Relaxed crystal structures

LaPSe4 (P21/m), relaxed in HSE06+D3:
{"group": "P2_1/m", "cell": {"a": 6.87, "b": 6.705, "c": 6.992, "beta": 94.09}, "sites": [["La", "2e", 0.2178, 0.25, 0.4283], ["P", "2e", 0.7063, 0.25, 0.2807], ["Se", "2e", 0.4479, 0.25, 0.0886], ["Se", "2e", 0.6454, 0.25, 0.5899], ["Se", "4f", 0.1035, 0.0055, 0.7702]]}

LaBiO4 (P2/c), relaxed in HSE06+D3:
{"group": "P2/c", "cell": {"a": 5.418, "b": 5.711, "c": 5.588, "beta": 95.98}, "sites": [["La", "2e", 0, 0.7728, 0.25], ["Bi", "2f", 0.5, 0.3091, 0.25], ["O", "4g", 0.2702, 0.4435, 0.4929], ["O", "4g", 0.2507, 0.0809, 0.0971]]}

YBiO4 (P4/nbm), relaxed in HSE06+D3:
{"group": "P4/nbm", "origin": 2, "cell": {"a": 5.418, "c": 5.169}, "sites": [["Y", "2a", 0.25, 0.25, 0], ["Bi", "2d", 0.75, 0.25, 0.5], ["O", "8m", 0.0502, 0.9498, 0.2492]]}

BiScO4 (P4/nbm), relaxed in HSE06+D3:
{"group": "P4/nbm", "origin": 2, "cell": {"a": 5.203, "c": 5.019}, "sites": [["Sc", "2a", 0.25, 0.25, 0], ["Bi", "2d", 0.75, 0.25, 0.5], ["O", "8m", 0.0418, 0.9582, 0.2399]]}

YBiO4 (I41/a), relaxed in HSE06+D3:
{"group": "I4_1/a", "origin": 2, "cell": {"a": 5.267, "c": 11.026}, "sites": [["Bi", "4a", 0, 0.25, 0.125], ["Y", "4b", 0, 0.25, 0.625], ["O", "16f", 0.1983, 0.9948, 0.2201]]}

YBiO4 (C2/c), relaxed in HSE06+D3:
{"group": "I2/a", "cell": {"a": 5.372, "b": 10.984, "c": 5.186, "beta": 94.1}, "sites": [["Bi", "4e", 0.25, 0.1428, 0], ["Y", "4e", 0.25, 0.6166, 0], ["O", "8f", 0.0025, 0.2221, 0.2285], ["O", "8f", 0.4291, 0.0317, 0.2554]]}

LuBiO4 (P4/nbm), relaxed in HSE06+D3:
{"group": "P4/nbm", "origin": 2, "cell": {"a": 5.359, "c": 5.131}, "sites": [["Lu", "2a", 0.25, 0.25, 0], ["Bi", "2d", 0.75, 0.25, 0.5], ["O", "8m", 0.0479, 0.9521, 0.2467]]}

LuBiO4 (I41/amd), relaxed in HSE06+D3:
{"group": "I4_1/amd", "origin": 2, "cell": {"a": 7.14, "c": 6.895}, "sites": [["Lu", "4a", 0, 0.75, 0.125], ["Bi", "4b", 0, 0.25, 0.375], ["O", "16h", 0, 0.4398, 0.1687]]}

YO(NO3) (C2/m), relaxed in HSE06+D3:
{"group": "C2/m", "cell": {"a": 5.361, "b": 5.494, "c": 10.605, "beta": 89.11}, "sites": [["Y", "4i", 0.2453, 0, 0.103], ["N", "4i", 0.6828, 0, 0.3133], ["O", "4g", 0, 0.2537, 0], ["O", "4i", 0.8133, 0, 0.2096], ["O", "4i", 0.4497, 0, 0.299], ["O", "4i", 0.7777, 0, 0.4132]]}

LuBiO4 (C2/c), relaxed in HSE06+D3:
{"group": "I2/a", "cell": {"a": 5.298, "b": 10.883, "c": 5.158, "beta": 93.62}, "sites": [["Bi", "4e", 0.25, 0.1405, 0], ["Lu", "4e", 0.25, 0.6175, 0], ["O", "8f", -0.0014, 0.2221, 0.2279], ["O", "8f", 0.4343, 0.0307, 0.2582]]}

LuBiO4 (P21/c), relaxed in HSE06+D3:
{"group": "P2_1/c", "cell": {"a": 7.584, "b": 5.325, "c": 7.568, "beta": 96.18}, "sites": [["Lu", "4e", 0.1356, 0.2313, 0.3828], ["Bi", "4e", 0.3386, 0.7286, 0.1781], ["O", "4e", 0.1061, 0.5107, 0.1677], ["O", "4e", 0.1654, 0.4891, 0.6095], ["O", "4e", 0.3305, 0.5888, 0.9243], ["O", "4e", 0.4184, 0.097, 0.823]]}

LuBiO4 (Pbcm), relaxed in HSE06+D3:
{"group": "Pbcm", "cell": {"a": 5.152, "b": 7.521, "c": 7.599}, "sites": [["Lu", "4c", 0.0099, 0.25, 0], ["Bi", "4d", 0.4989, 0.0193, 0.25], ["O", "4d", 0.2055, 0.6896, 0.25], ["O", "4d", 0.2841, 0.2911, 0.25], ["O", "8e", 0.2489, 0.5054, 0.548]]}

YBiO4 (Pbcm), relaxed in HSE06+D3:
{"group": "Pbcm", "cell": {"a": 5.194, "b": 7.577, "c": 7.697}, "sites": [["Y", "4c", 0.0109, 0.25, 0], ["Bi", "4d", 0.4979, 0.02, 0.25], ["O", "4d", 0.2045, 0.6848, 0.25], ["O", "4d", 0.29, 0.2914, 0.25], ["O", "8e", 0.2518, 0.5062, 0.5501]]}

YBiO4 (P4212), relaxed in HSE06+D3:
{"group": "P42_12", "cell": {"a": 7.615, "c": 5.212}, "sites": [["Y", "2a", 0, 0, 0], ["Y", "2c", 0, 0.5, 0.0204], ["Bi", "4f", 0.2322, 0.2322, 0.5], ["O", "8g", 0.0418, 0.7557, 0.2881], ["O", "8g", 0.0624, 0.2549, 0.7882]]}

YBiO4 (P21/c), relaxed in HSE06+D3:
{"group": "P2_1/c", "cell": {"a": 7.621, "b": 5.381, "c": 7.619, "beta": 96.33}, "sites": [["Y", "4e", 0.1349, 0.231, 0.3865], ["Bi", "4e", 0.3392, 0.7269, 0.18], ["O", "4e", 0.1094, 0.507, 0.1657], ["O", "4e", 0.163, 0.4972, 0.6125], ["O", "4e", 0.332, 0.5954, 0.9256], ["O", "4e", 0.4204, 0.0974, 0.8222]]}
